Relaxed surfaces of BeV2O6 (P2)

Miller indices refer to the conventional cell with roughly a = 9.2 Å, b = 5.1 Å, c = 5.8 Å, beta = 90.3°. A slab's termination, or an adsorbate's site, needn't be the most stable one. Unless it was free, the lattice is the bulk crystal's, which may come from another functional.

A (011) slab (6 Be, 36 O and 12 V atoms), relaxed in r2SCAN with the first 26 atoms held:
54
Lattice="7.4552 0 0 -0.174 9.2278 0 0 0 27.7633" pbc="T T F"
O 1.218 5.668 11.543
V 4.81 6.712 11.593
O 6.419 7.057 11.77
O 2.885 0.796 12.307
O 2.275 3.347 12.437
V 5.988 2.301 12.559
O 6.959 3.773 12.669
V 1.115 4.496 12.707
O 4.138 6.484 13.088
O 6.906 0.944 13.224
Be 3.013 2.124 13.204
O 4.585 2.489 13.416
O 1.341 5.193 14.314
O 0.751 8.009 14.489
Be 4.539 6.828 14.628
V 6.8 9.078 14.614
O 2.355 1.918 14.676
O 5.422 8.17 14.668
O 5.412 5.607 15.241
V 1.548 6.65 15.291
O 3.157 6.995 15.468
O 7.079 0.734 16.005
O 6.469 3.286 16.135
V 2.726 2.24 16.257
O 3.697 3.712 16.367
V 5.308 4.435 16.405
O 1.547 1.959 7.28
O 4.417 5.789 7.926
O 5.559 3.476 8.706
V 1.829 2.321 8.783
O 2.73 3.84 8.898
V 4.318 4.614 8.972
O 2.82 0.969 9.536
O 0.376 2.433 9.668
Be 6.328 2.588 9.655
O 4.575 5.288 10.657
O 4.032 8.085 10.804
O 1.223 8.23 10.9
V 2.631 9.161 10.894
O 5.617 2.017 10.966
Be 0.446 7.018 11.361
Be 7.4 2.157 16.52
O 0.873 6.452 16.793
O 3.662 0.932 16.864
O 1.309 2.414 17.145
O 5.494 5.113 17.96
Be 1.059 7.11 18.245
O 5.062 7.999 18.167
V 3.614 9.025 18.309
O 2.212 8.07 18.368
V 5.758 6.598 19.016
O -0.024 6.812 19.251
O 3.897 0.683 19.605
O 5.04 6.374 20.397

A (11-1) slab (6 Be, 36 O and 12 V atoms), relaxed in r2SCAN with the first 19 atoms held:
54
Lattice="7.4552 0 0 -3.4356 9.8841 0 0 0 26.0438" pbc="T T F"
O 2.355 5.168 11.588
O 4.312 0.251 11.859
V -2.147 8.148 12.25
V -0.481 3.227 12.305
O -0.986 6.982 12.429
O 3.697 7.464 12.485
O 0.925 2.189 12.588
O 5.596 2.405 12.694
V 2.726 6.058 12.934
Be 4.713 1.146 13.159
O -0.377 4.568 13.264
O -1.92 9.396 13.48
Be -0.249 6.135 13.598
O 1.324 6.553 13.658
V 1.722 1.229 13.84
O 3.331 1.615 13.875
O 3.644 5.048 14.059
O 5.586 0.243 14.185
O -0.906 6.494 15.04
O 1.158 7.046 7.423
O 4.587 3.288 8.449
O -0.691 5.536 8.696
V 0.938 6.439 8.854
O 2.118 5.229 9.056
O 1.649 1.341 9.159
V 3.207 2.108 9.206
O 4.207 0.7 9.267
V 5.656 4.372 9.377
Be 0.769 0.27 10.004
O 1.205 7.88 10.022
O 4.551 5.255 10.215
O 6.645 0.138 10.254
Be 3.004 4.749 10.277
O -0.766 3.564 10.54
V 1.588 9.557 10.462
O 3.158 2.976 10.567
O -1.98 8.964 10.761
O 1.052 1.638 15.297
V 3.703 4.677 15.824
V 1.948 9.636 15.79
O 0.427 8.875 15.942
O 2.431 3.664 16.209
O 5.188 3.91 16.213
O 3.209 8.624 16.221
Be 1.225 2.748 16.43
V -0.479 7.335 16.469
O 3.568 6.094 16.651
Be 4.129 7.552 16.83
O 5.376 1.134 16.861
O -1.925 7.763 17.309
V 5.894 2.745 17.427
O 0.489 6.452 17.368
O 0.139 2.876 17.451
O 5.307 3.011 18.859

A (111) slab (6 Be, 36 O and 12 V atoms), relaxed in r2SCAN with the first 19 atoms held:
54
Lattice="7.4552 0 0 3.0877 9.9983 0 0 0 25.6738" pbc="T T F"
O 7.399 4.686 10.906
O 5.973 8.263 11.49
O 4.603 3.033 11.568
V 9.076 9.569 12.281
O 2.538 8.062 12.397
Be 7.8 4.436 12.465
O 2.275 0.588 12.554
O 1.218 3.075 12.583
O 4.012 5.585 12.772
Be 6.1 9.166 12.815
O 6.959 0.897 12.928
V 4.81 4.026 13.015
O 8.684 5.668 12.998
O 7.673 9.427 13.147
V 1.115 1.555 13.23
O 6.419 4.281 13.306
V 2.607 6.532 13.284
O 5.443 8.43 14.106
O 4.138 3.262 14.319
O 1.597 1.361 7.287
V 1.844 1.113 8.826
O 5.841 9.565 9.024
O 5.499 2.101 9.134
O 7.017 6.963 9.239
O 4.542 4.684 9.329
O 2.765 2.527 9.485
O 2.11 5.703 9.457
Be 3.638 5.922 9.495
O 0.367 0.957 9.624
V 7.907 5.507 9.584
O 4.272 7.305 9.596
Be 6.309 0.934 9.763
V 4.359 3.085 9.865
V 5.753 8.059 9.883
O 8.712 9.89 10.65
O 1.312 1.603 14.914
O 2.722 6.836 14.894
V 5.843 8.237 15.735
O 9.496 9.17 15.8
O 6.839 6.828 15.914
Be 3.023 8.051 15.892
Be 4.538 3.106 16.013
O 5.47 1.83 16.107
O 8.128 4.189 16.177
O 5.301 4.449 16.346
O 6.703 9.615 16.304
V 1.495 2.64 16.447
V 5.315 0.21 16.644
O 4.394 8.041 16.566
O 3.136 2.893 16.719
V 6.766 5.199 16.732
O 0.869 1.854 17.667
O 5.571 0.137 18.215
O 6.849 5.387 18.302
